Relaxed point defects in Mo4S8Br4F2Hf3N6Zr3 (R3)

Each is one defect in a periodic cell, named by the atoms that it adds and removes. Nearby atoms may have rearranged, and its site needn't be the most stable one. Unless it was free, the lattice is the bulk crystal's, which may come from another functional.

P in place of one S atom (Br12F6Hf9Mo12N18PS23Zr9, atomic moments summing to 0.7 μB), loosely relaxed in r2SCAN+rVV10:
90
Lattice="-9.4074 5.4314 0 0 10.8628 0 -3.1358 -1.8105 -16.1276" pbc="T T T"
Mo -4.705 0.914 -16.1
Mo -9.39 3.617 -16.103
Mo -6.265 3.632 -16.113
Mo -3.132 3.633 -16.11
Mo -10.964 6.346 -16.103
Mo -7.839 6.335 -16.113
Mo -4.702 6.339 -16.113
Mo -3.133 9.042 -16.106
Mo -9.406 9.06 -16.115
Mo -6.278 9.051 -16.105
Mo -10.97 11.77 -16.114
Mo -7.834 11.764 -16.111
P -3.129 -0.002 -14.591
S -7.822 2.713 -14.545
S -4.7 2.736 -14.546
S -9.393 5.428 -14.532
S -6.268 5.438 -14.548
S -3.133 5.445 -14.537
S -7.848 8.147 -14.546
S -4.711 8.144 -14.545
S -10.972 8.167 -14.546
S -9.405 10.866 -14.548
S -6.279 10.859 -14.531
S -10.961 13.576 -14.546
Br -3.143 1.805 -11.375
Br -6.274 7.241 -11.358
Br -9.409 12.675 -11.36
Br -6.267 3.62 -11.338
Br -9.407 9.05 -11.337
Br -3.133 9.053 -11.35
F -9.406 5.429 -10.462
F -3.143 5.433 -10.462
F -6.278 10.859 -10.461
Hf -4.166 3.678 -9.354
Hf -7.38 5.417 -9.355
Hf -10.411 7.195 -9.356
Hf -4.141 7.193 -9.357
Hf -7.297 9.11 -9.356
Hf -10.515 10.849 -9.358
Hf -4.241 10.848 -9.355
Hf -7.276 12.625 -9.356
Hf -10.432 14.539 -9.356
N -2.087 3.543 -8.951
N -2.035 7.286 -8.95
N -2.161 0.025 -8.949
N -5.169 1.853 -8.949
N -8.355 3.543 -8.945
N -5.3 5.458 -8.946
N -8.306 7.286 -8.947
N -5.218 8.976 -8.947
N -8.436 10.889 -8.947
N -4.193 3.694 -7.245
N -7.38 5.385 -7.243
N -10.386 7.211 -7.246
N -4.115 7.21 -7.245
N -7.326 9.126 -7.245
N -10.516 10.816 -7.247
N -4.241 10.816 -7.244
N -7.249 12.641 -7.244
N -10.463 14.556 -7.245
Zr -2.135 0.043 -6.797
Zr -5.17 1.818 -6.797
Zr -8.386 3.56 -6.796
Zr -2.116 3.56 -6.798
Zr -5.274 5.476 -6.797
Zr -2.035 7.25 -6.799
Zr -8.306 7.251 -6.796
Zr -5.25 8.993 -6.796
Zr -8.409 10.906 -6.798
F -3.138 1.81 -5.666
F -6.273 7.239 -5.666
F -9.41 12.669 -5.667
Br -6.274 3.62 -4.802
Br -9.412 5.428 -4.787
Br -3.142 5.428 -4.789
Br -9.41 9.05 -4.805
Br -3.135 9.045 -4.803
Br -6.279 10.861 -4.788
S -3.136 1.802 -1.555
S -6.263 7.232 -1.555
S -3.133 7.247 -1.551
S -7.842 9.973 -1.551
S -9.404 12.685 -1.559
S -6.266 12.678 -1.551
S -7.82 4.531 -1.548
S -4.693 4.525 -1.547
S -1.558 4.541 -1.549
S -9.404 7.246 -1.542
S -4.705 9.959 -1.549
S -1.579 9.961 -1.549

P in place of one S atom (Br12F6Hf9Mo12N18PS23Zr9, charge +1), relaxed in r2SCAN+rVV10:
90
Lattice="-9.4074 5.4314 0 0 10.8628 0 -3.1358 -1.8105 -16.1276" pbc="T T T"
Mo -7.883 1.44 -16.101
Mo -4.782 1.478 -16.098
Mo -9.442 4.165 -16.087
Mo -6.313 4.159 -16.109
Mo -3.174 4.177 -16.11
Mo -10.976 6.912 -16.101
Mo -7.879 6.873 -16.103
Mo -4.751 6.884 -16.09
Mo -9.448 9.59 -16.112
Mo -6.316 9.598 -16.089
Mo -11.012 12.314 -16.091
Mo -3.178 -1.305 -16.043
P -3.175 0.594 -14.615
S -6.325 0.549 -14.517
S -10.989 3.248 -14.502
S -7.88 3.254 -14.53
S -4.744 3.282 -14.543
S -9.437 5.98 -14.519
S -6.318 5.956 -14.547
S -3.179 5.976 -14.522
S -11.014 8.714 -14.541
S -7.879 8.687 -14.535
S -4.773 8.68 -14.499
S -9.448 11.385 -14.549
Br -3.164 0.989 -12.382
Br -6.16 3.271 -11.321
Br -6.266 6.906 -11.31
Br -3.133 8.607 -11.286
Br -9.436 8.652 -11.323
Br -9.372 12.346 -11.339
F -9.359 5.095 -10.443
F -3.136 5.078 -10.432
F -6.232 10.475 -10.444
Hf -10.489 10.489 -9.371
Hf -7.234 12.273 -9.38
Hf -10.398 14.19 -9.378
Hf -4.166 3.374 -9.286
Hf -7.341 5.075 -9.332
Hf -10.327 6.843 -9.296
Hf -4.115 6.842 -9.325
Hf -7.268 8.748 -9.334
Hf -4.238 10.437 -9.302
N -2.163 -0.268 -9.026
N -5.063 1.489 -9.014
N -2.102 3.13 -9.008
N -8.315 3.19 -8.95
N -8.408 10.542 -8.956
N -5.283 5.134 -8.897
N -8.251 6.933 -8.9
N -1.989 6.927 -8.937
N -5.209 8.595 -8.895
N -10.5 10.428 -7.271
N -7.181 12.29 -7.279
N -10.442 14.238 -7.277
N -4.176 3.349 -7.222
N -7.353 5.033 -7.217
N -10.348 6.863 -7.228
N -4.072 6.862 -7.209
N -7.302 8.781 -7.218
N -4.211 10.451 -7.233
Zr -2.105 -0.307 -6.795
Zr -5.136 1.462 -6.792
Zr -2.091 3.205 -6.787
Zr -8.267 6.902 -6.751
Zr -2 6.898 -6.802
Zr -5.224 8.632 -6.75
Zr -8.375 10.554 -6.809
Zr -8.352 14.076 -6.809
Zr -5.248 5.136 -6.748
F -3.109 1.453 -5.665
F -9.377 12.321 -5.711
F -6.245 6.891 -5.631
Br -6.254 3.278 -4.818
Br -9.401 5.079 -4.792
Br -3.1 5.069 -4.789
Br -9.392 8.728 -4.809
Br -3.084 8.733 -4.815
Br -6.241 10.535 -4.796
S -3.189 2.344 -1.552
S -1.6 5.086 -1.555
S -6.299 7.773 -1.553
S -7.887 10.519 -1.561
S -7.873 5.076 -1.518
S -4.757 5.066 -1.541
S -9.448 7.766 -1.477
S -3.172 7.778 -1.531
S -4.729 10.499 -1.541
S -1.614 10.507 -1.52
S -9.45 13.236 -1.541
S -6.319 13.211 -1.531
